Relaxed structures: Fm-3m Al(100) on P4132 Mo3Al2C(100)

13 cells of Al(100) on 2 of Mo3Al2C(100), with [05-1] along [011]; the film is strained by −4.5% and −4.5% in the plane and +5.1% along its normal. The learned potential PET-MAD placed the film on the substrate, for up to three pairs of terminations. DFT then relaxed up to 6 Å on each side of the interface, with the rest of the substrate held and the rest of the film rigid, and the same atoms of each slab alone.

The interface (Al106C14Mo42), relaxed in r2SCAN+rVV10:
162
Lattice="6.8465 6.8465 0 -6.8465 6.8465 0 0 0 38.4" pbc="T T F"
Al -4.558 8.708 7.357
Al 2.289 8.708 7.357
Mo -0.108 0.859 7.699
Mo -0.108 7.706 7.699
Al -2.196 5.839 8.047
Al 4.651 5.839 8.047
Mo 0.247 4.286 8.193
Mo 0.247 11.133 8.193
C -0.898 2.663 8.459
C -0.898 9.51 8.459
Al -3.87 3.885 8.847
Al 2.976 3.885 8.847
Mo -4.861 6.47 8.84
Mo 1.985 6.47 8.84
Mo -2.452 8.302 9.168
Mo 4.394 8.302 9.168
Mo 0.742 2.014 9.838
Mo 0.742 8.86 9.838
Al -0.499 6.327 9.937
Al -0.498 13.174 9.937
Mo -1.381 3.733 10.317
C -4.279 7.78 10.281
C 2.567 7.78 10.281
Mo -1.381 10.579 10.317
Al 1.282 4.637 10.709
Al 1.282 11.483 10.709
Mo -3.067 6.05 10.874
Mo 3.779 6.05 10.874
Mo -3.746 9.4 11.489
Mo 3.1 9.4 11.489
Al -1.242 1.244 11.641
Al -1.242 8.091 11.641
C -2.588 4.28 11.998
C 4.258 4.28 11.998
Mo -5.462 7.167 12.021
Mo 1.384 7.167 12.021
Al 0.454 2.965 12.435
Al 0.454 9.811 12.435
Mo -0.892 5.47 12.579
Mo -0.892 12.317 12.579
Mo -4.279 4.803 13.198
Mo 2.567 4.803 13.198
Al -2.966 7.304 13.323
Al 3.881 7.304 13.323
C -5.97 5.996 13.739
C 0.862 5.996 13.727
Mo -2.043 9.949 13.743
Mo -2.046 3.114 13.76
Al -4.655 9.018 14.115
Al 2.18 9.022 14.122
Mo -0.344 0.834 14.268
Mo -0.347 7.694 14.267
Mo 0.326 4.255 14.876
Mo 0.325 11.106 14.903
Al -2.226 5.601 15.047
Al 4.664 5.613 15.041
Mo 2.021 6.542 15.442
C -0.822 2.525 15.457
Mo -4.84 6.536 15.488
C -0.857 9.388 15.459
Al 2.966 3.898 15.796
Al 2.906 10.754 15.831
Mo 4.214 8.255 15.935
Mo -2.631 8.255 16.002
Mo 0.998 2.053 16.542
Mo 0.917 8.899 16.588
Al -0.497 6.377 16.681
Al 6.371 6.396 16.746
Mo -1.426 3.73 17.079
Mo -1.411 10.632 17.119
C 2.676 7.717 17.209
C -4.203 7.717 17.302
Al 1.244 4.66 17.465
Mo 3.723 5.85 17.623
Al 1.178 11.443 17.598
Mo -3.188 5.85 17.663
Mo -3.751 9.639 18.329
Mo 3.072 9.621 18.306
Al -1.288 8.068 18.43
Al 5.327 8.012 18.462
Mo 1.321 7.052 18.611
Mo -5.549 7.149 18.8
Al 0.361 2.865 19.022
C -2.546 4.378 18.997
C -2.403 11.253 19.017
Al -0.846 5.434 19.219
Al 0.712 9.466 19.524
Al -0.705 12.231 19.455
Al 2.636 5.008 19.95
Al -4.545 4.847 20.044
Al -3.143 7.18 20.186
Al 3.206 7.806 20.395
Al -1.948 9.825 20.402
Al -2.05 3.227 20.491
Al 2.178 2.386 20.764
Al -0.298 1.032 20.896
Al 0.64 6.66 21.024
Al 0.11 10.618 21.994
Al 4.753 6.719 22.546
Al 2.668 9.927 22.47
Al 1.708 4.667 22.619
Al -0.99 5.235 22.596
Al -3.624 5.688 22.559
Al -3.11 8.322 22.735
Al -2.496 10.948 22.788
Al 0.577 13.069 22.823
Al -1.54 2.546 22.924
Al -0.463 8.089 22.851
Al 1.075 2.035 23.031
Al 2.199 7.361 22.957
Al -2.61 4.189 24.82
Al -2.032 6.787 24.799
Al 1.632 11.502 24.782
Al -0.985 12.044 24.842
Al 2.699 3.114 24.883
Al 0.039 3.68 24.888
Al 3.236 5.734 24.852
Al 0.585 6.266 24.889
Al -4.637 7.275 24.883
Al 3.757 8.38 24.89
Al 1.114 8.948 24.885
Al -1.517 9.446 24.926
Al -0.482 0.963 24.955
Al 1.117 2.056 27.015
Al -1.516 2.582 27.015
Al 1.644 4.689 27.015
Al -0.989 5.216 27.015
Al -3.623 5.742 27.015
Al -6.256 6.269 27.015
Al 4.804 6.796 27.015
Al 2.171 7.322 27.015
Al -0.463 7.849 27.015
Al -3.096 8.376 27.015
Al 2.697 9.956 27.015
Al 0.064 10.482 27.015
Al -2.569 11.009 27.015
Al -0.465 0.999 29.112
Al 2.695 3.106 29.112
Al 0.061 3.633 29.112
Al -2.572 4.159 29.112
Al 3.221 5.739 29.112
Al 0.588 6.266 29.112
Al -2.045 6.793 29.112
Al -4.678 7.319 29.112
Al 3.748 8.373 29.112
Al 1.115 8.899 29.112
Al -1.518 9.426 29.112
Al 1.641 11.533 29.112
Al -0.992 12.059 29.112
Al 1.115 2.054 31.209
Al -1.519 2.58 31.209
Al 1.641 4.687 31.209
Al -0.992 5.214 31.209
Al -3.625 5.74 31.209
Al -6.259 6.267 31.209
Al 4.801 6.793 31.209
Al 2.168 7.32 31.209
Al -0.465 7.847 31.209
Al -3.099 8.373 31.209
Al 2.694 9.953 31.209
Al 0.061 10.48 31.209
Al -2.572 11.007 31.209

The strained slab of Fm-3m Al(100) alone (Al78), relaxed in r2SCAN+rVV10:
78
Lattice="6.8465 6.8465 0 -6.8465 6.8465 0 0 0 24" pbc="T T F"
Al -0.451 1.044 6.695
Al 2.708 3.152 6.695
Al 0.074 3.678 6.695
Al -2.559 4.205 6.695
Al 3.234 5.785 6.694
Al 0.601 6.311 6.694
Al -2.031 6.838 6.694
Al -4.664 7.365 6.695
Al 3.762 8.418 6.695
Al 1.128 8.944 6.694
Al -1.505 9.471 6.694
Al 1.654 11.578 6.695
Al -0.979 12.105 6.695
Al 1.128 2.098 8.803
Al -1.505 2.625 8.803
Al 1.655 4.731 8.803
Al -0.979 5.258 8.803
Al -3.612 5.785 8.803
Al -6.245 6.311 8.803
Al 4.815 6.838 8.803
Al 2.181 7.364 8.803
Al -0.452 7.891 8.803
Al -3.085 8.418 8.803
Al 2.708 9.998 8.803
Al 0.075 10.524 8.803
Al -2.559 11.051 8.803
Al -0.452 1.045 10.925
Al 2.708 3.151 10.925
Al 0.075 3.678 10.925
Al -2.558 4.205 10.925
Al 3.235 5.784 10.925
Al 0.602 6.311 10.925
Al -2.032 6.838 10.925
Al -4.665 7.364 10.925
Al 3.761 8.418 10.925
Al 1.128 8.944 10.925
Al -1.505 9.471 10.925
Al 1.655 11.578 10.925
Al -0.978 12.104 10.925
Al 1.129 2.098 13.037
Al -1.505 2.625 13.037
Al 1.655 4.731 13.037
Al -0.978 5.258 13.037
Al -3.611 5.785 13.037
Al -6.245 6.311 13.037
Al 4.815 6.838 13.037
Al 2.182 7.365 13.037
Al -0.451 7.891 13.037
Al -3.085 8.418 13.037
Al 2.708 9.998 13.037
Al 0.075 10.525 13.037
Al -2.558 11.051 13.037
Al -0.454 1.042 15.135
Al 2.706 3.148 15.135
Al 0.073 3.675 15.135
Al -2.56 4.202 15.135
Al 3.233 5.782 15.135
Al 0.6 6.308 15.135
Al -2.034 6.835 15.135
Al -4.667 7.362 15.135
Al 3.76 8.415 15.135
Al 1.126 8.941 15.135
Al -1.507 9.468 15.135
Al 1.653 11.575 15.135
Al -0.98 12.101 15.135
Al 1.126 2.096 17.232
Al -1.507 2.623 17.232
Al 1.652 4.729 17.232
Al -0.981 5.256 17.232
Al -3.614 5.783 17.232
Al -6.247 6.309 17.232
Al 4.812 6.836 17.232
Al 2.179 7.363 17.232
Al -0.454 7.889 17.232
Al -3.087 8.416 17.232
Al 2.706 9.996 17.232
Al 0.073 10.522 17.232
Al -2.561 11.049 17.232

The interface (Al106C14Mo42), relaxed in r2SCAN+rVV10:
162
Lattice="6.8465 6.8465 0 -6.8465 6.8465 0 0 0 38.4" pbc="T T F"
Al -1.154 1.255 7.499
Al -1.154 8.102 7.499
Mo -3.599 9.397 7.535
Mo 3.247 9.397 7.535
C -2.531 4.152 7.835
C -2.531 10.998 7.835
Al 0.597 3.223 8.093
Al 0.597 10.07 8.093
Mo -5.477 7.345 8.221
Mo 1.369 7.345 8.221
Mo -1.136 5.453 8.451
Mo -1.136 12.3 8.451
Mo -4.137 4.857 9.04
Mo 2.709 4.857 9.04
Al -2.96 7.337 9.15
Al 3.886 7.337 9.15
C 0.84 5.828 9.379
C 0.84 12.675 9.379
Mo -1.988 3.08 9.685
Mo -1.988 9.926 9.685
Al 2.159 2.248 10.002
Al 2.159 9.094 10.002
Mo -0.325 0.754 10.163
Mo -0.325 7.6 10.163
Mo 0.316 4.384 10.747
Mo 0.316 11.23 10.747
Al -2.194 5.634 10.888
Al 4.653 5.633 10.888
C -0.753 2.552 11.257
Mo -4.821 6.55 11.276
Mo 2.025 6.55 11.276
C -0.753 9.398 11.257
Al -3.876 3.92 11.682
Al 2.97 3.92 11.682
Mo -2.542 8.243 11.85
Mo 4.305 8.243 11.85
Mo 0.875 2.062 12.464
Mo 0.875 8.909 12.464
Al -0.457 6.389 12.582
Al 6.389 6.389 12.582
Mo -1.38 3.755 12.98
C -4.279 7.702 12.98
C 2.567 7.702 12.98
Mo -1.38 10.602 12.98
Al 1.242 4.672 13.393
Al 1.239 11.535 13.359
Mo -3.05 6.046 13.532
Mo 3.785 6.037 13.52
Mo -3.747 9.424 14.163
Mo 3.115 9.418 14.168
Al -1.203 1.263 14.322
Al -1.203 8.085 14.315
C -2.581 4.367 14.7
C 4.254 4.372 14.699
Mo 1.439 7.149 14.732
Mo -5.448 7.197 14.719
Al 0.502 2.982 15.141
Al 0.504 9.803 15.054
Mo -0.741 12.292 15.204
Mo -0.717 5.404 15.256
Mo -4.441 4.83 15.752
Mo 2.44 4.803 15.836
Al -2.897 7.279 16.014
Al 3.971 7.298 16.047
Mo -1.961 9.966 16.236
Mo -1.989 3.167 16.31
C 0.741 12.861 16.54
C 0.804 5.97 16.597
Al 2.26 9.004 16.718
Al -4.578 9.033 16.769
Mo -0.214 7.836 16.903
Mo -0.205 1.098 16.958
Mo 0.369 10.9 17.572
Al 5.064 5.729 17.721
Mo 0.395 4.073 17.82
Al -1.885 5.664 17.768
Mo -4.806 6.527 18.034
C -0.953 9.393 18.104
C -1.035 2.634 18.176
Mo 2.097 6.499 18.153
Al -3.811 4.007 18.255
Al 3.181 3.956 18.359
Mo -2.596 8.232 18.556
Mo 4.17 8.317 18.719
Al 1.124 8.935 19.067
Al 1.556 2.034 19.314
Al -0.397 6.69 19.73
Al 6.463 7.173 19.753
Al -1.225 10.418 19.843
Al 1.145 11.766 20.001
Al -0.947 3.26 20.133
Al 4.123 5.758 20.14
Al 1.439 4.784 20.294
Al -3.236 6.115 20.297
Al 2.369 7.45 20.712
Al 3.236 10.017 20.671
Al -3.14 8.834 20.91
Al 0.818 9.252 21.89
Al -0.707 12.421 22.055
Al -0.512 1.377 22.421
Al -2.424 4.571 22.524
Al 2.617 3.507 22.623
Al 0.082 3.98 22.586
Al 0.699 6.586 22.574
Al -1.901 7.177 22.563
Al -4.698 7.536 22.58
Al 1.804 11.684 22.62
Al 3.447 6.037 22.714
Al -1.577 9.935 22.665
Al 3.66 8.736 22.85
Al 1.126 2.358 24.648
Al -6.24 6.561 24.623
Al -0.406 8.218 24.644
Al -1.476 2.946 24.713
Al 1.674 5.023 24.722
Al -0.947 5.582 24.698
Al -3.573 6.075 24.687
Al 4.897 7.124 24.728
Al -3.073 8.707 24.72
Al 0.109 10.817 24.651
Al 4.33 4.508 24.765
Al 2.178 7.649 24.769
Al 2.717 10.289 24.796
Al -0.424 1.337 26.843
Al 2.736 3.444 26.843
Al 0.103 3.97 26.843
Al -2.531 4.497 26.843
Al 3.262 6.077 26.843
Al 0.629 6.604 26.843
Al -2.004 7.13 26.843
Al -4.637 7.657 26.843
Al 3.789 8.71 26.843
Al 1.156 9.237 26.843
Al -1.477 9.764 26.843
Al 1.683 11.87 26.843
Al -0.951 12.397 26.843
Al 1.153 2.387 28.941
Al -1.48 2.914 28.941
Al 4.313 4.494 28.941
Al 1.68 5.021 28.941
Al -0.953 5.547 28.941
Al -3.586 6.074 28.941
Al -6.22 6.601 28.941
Al 4.84 7.127 28.941
Al 2.207 7.654 28.941
Al -0.426 8.181 28.941
Al -3.06 8.707 28.941
Al 2.733 10.287 28.941
Al 0.1 10.814 28.941
Al -0.427 1.335 31.038
Al 2.733 3.442 31.038
Al 0.1 3.968 31.038
Al -2.533 4.495 31.038
Al 3.26 6.075 31.038
Al 0.626 6.601 31.038
Al -2.007 7.128 31.038
Al -4.64 7.655 31.038
Al 3.786 8.708 31.038
Al 1.153 9.235 31.038
Al -1.48 9.761 31.038
Al 1.68 11.868 31.038
Al -0.953 12.395 31.038

The interface (Al106C14Mo42), relaxed in r2SCAN+rVV10:
162
Lattice="6.8465 6.8465 0 -6.8465 6.8465 0 0 0 38.4" pbc="T T F"
C -2.516 4.23 7.371
C -2.516 11.076 7.371
Al 0.252 2.833 7.559
Mo -5.347 7.235 7.581
Mo 1.5 7.235 7.581
Al 0.253 9.68 7.559
Mo -0.959 5.295 7.832
Mo -0.959 12.141 7.832
Mo -4.115 4.867 8.332
Mo 2.732 4.867 8.332
Al -2.817 7.405 8.395
Al 4.029 7.405 8.395
C 0.856 5.922 8.862
C 0.856 12.769 8.862
Mo -2.055 3.133 9.131
Mo -2.055 9.979 9.131
Al 2.182 2.234 9.271
Al 2.182 9.081 9.271
Mo -0.325 0.841 9.439
Mo -0.325 7.688 9.439
Mo 0.34 4.337 10.082
Mo 0.34 11.183 10.082
Al -2.197 5.667 10.225
Al 4.65 5.667 10.225
Mo -4.811 6.544 10.612
Mo 2.036 6.544 10.612
C -0.783 2.545 10.661
C -0.783 9.392 10.661
Al -3.89 3.916 11.014
Al 2.956 3.916 11.014
Mo -2.564 8.207 11.202
Mo 4.283 8.207 11.202
Mo 0.88 2.046 11.807
Mo 0.88 8.893 11.807
Al -0.453 6.389 11.934
Al -0.453 13.235 11.934
Mo -1.38 3.761 12.315
C -4.281 7.689 12.335
C 2.566 7.689 12.335
Mo -1.38 10.608 12.315
Al 1.254 4.678 12.72
Al 1.254 11.524 12.72
Mo -3.091 5.991 12.846
Mo 3.755 5.991 12.846
Mo -3.764 9.436 13.527
Mo 3.093 9.436 13.525
Al -1.239 1.261 13.647
Al -1.247 8.094 13.652
Mo -5.478 7.165 13.994
Mo 1.368 7.161 14.007
C -2.55 4.321 14.076
C 4.277 4.32 14.071
Al 0.468 9.808 14.431
Al 0.484 2.965 14.454
Mo -0.77 5.447 14.562
Mo -0.812 12.319 14.56
Mo -4.38 4.797 15.183
Mo 2.462 4.809 15.212
Al 3.893 7.309 15.345
Al -2.972 7.324 15.351
Mo -2.008 3.078 15.718
Mo -2.038 9.921 15.692
C -5.944 6.065 15.797
C 0.914 6.069 15.842
Al -4.71 8.966 16.223
Al 2.163 8.958 16.163
Mo -0.33 0.908 16.264
Mo -0.338 7.767 16.266
Mo 0.315 11.119 16.916
Mo 0.29 4.256 16.966
Al -2.126 5.626 16.987
Al 4.689 5.622 17.023
C -0.931 2.604 17.513
Mo -4.746 6.495 17.519
C -0.939 9.391 17.454
Mo 2.079 6.481 17.608
Al -3.839 3.838 17.748
Al 2.912 3.891 17.79
Mo 4.253 8.253 18.11
Mo -2.667 8.285 18.157
Mo 0.867 9.024 18.576
Mo 0.763 2.173 18.726
Al 6.496 6.548 18.67
Al -0.449 6.565 18.753
Al -1.342 10.541 19.115
Al 1.314 11.565 19.504
Al 1.118 4.666 19.584
Al -2.919 5.613 19.588
Al 3.85 5.78 19.674
Al 3.247 9.677 20.235
Al 1.758 7.217 20.277
Al -4.833 7.289 20.296
Al -3.722 9.83 20.254
Al -1.304 1.471 20.472
Al -1.886 7.978 20.646
Al 0.55 9.488 21.09
Al -0.694 12.461 21.099
Al -0.811 5.517 21.373
Al 0.773 2.692 21.555
Al -3.243 6.136 22.446
Al 4.097 4.529 22.499
Al -1.684 3.169 22.633
Al 1.504 5.13 22.625
Al -3.594 8.787 22.749
Al -6.021 6.941 22.833
Al 4.753 7.246 22.799
Al 2.039 7.818 22.834
Al 2.518 10.524 22.761
Al -0.729 8.062 22.924
Al -0.106 10.972 23.106
Al -0.082 4.089 24.744
Al -0.564 1.511 24.817
Al 2.509 3.6 24.838
Al -2.677 4.634 24.834
Al 3.102 6.193 24.818
Al 3.639 8.861 24.835
Al 0.463 6.669 24.865
Al -2.208 7.202 24.916
Al -1.739 9.867 24.858
Al 1.557 12.04 24.913
Al 5.707 5.717 24.951
Al -4.796 7.823 24.992
Al 0.978 9.336 24.962
Al 0.98 2.521 27.027
Al -1.653 3.048 27.027
Al 4.14 4.628 27.027
Al 1.507 5.154 27.027
Al -1.127 5.681 27.027
Al -3.76 6.208 27.027
Al -6.393 6.734 27.027
Al 4.667 7.261 27.027
Al 2.033 7.788 27.027
Al -0.6 8.314 27.027
Al -3.233 8.841 27.027
Al 2.56 10.421 27.027
Al -0.073 10.948 27.027
Al -0.602 1.465 29.125
Al 2.557 3.571 29.125
Al -0.076 4.098 29.125
Al -2.709 4.625 29.125
Al 3.084 6.205 29.125
Al 0.451 6.731 29.125
Al -2.182 7.258 29.125
Al -4.816 7.785 29.125
Al 3.611 8.838 29.125
Al 0.978 9.365 29.125
Al -1.656 9.891 29.125
Al 1.504 11.998 29.125
Al -1.129 12.524 29.125
Al 0.977 2.519 31.222
Al -1.656 3.046 31.222
Al 4.137 4.626 31.222
Al 1.504 5.152 31.222
Al -1.129 5.679 31.222
Al -3.763 6.206 31.222
Al -6.396 6.732 31.222
Al 4.664 7.259 31.222
Al 2.03 7.786 31.222
Al -0.603 8.312 31.222
Al -3.236 8.839 31.222
Al 2.557 10.419 31.222
Al -0.076 10.946 31.222
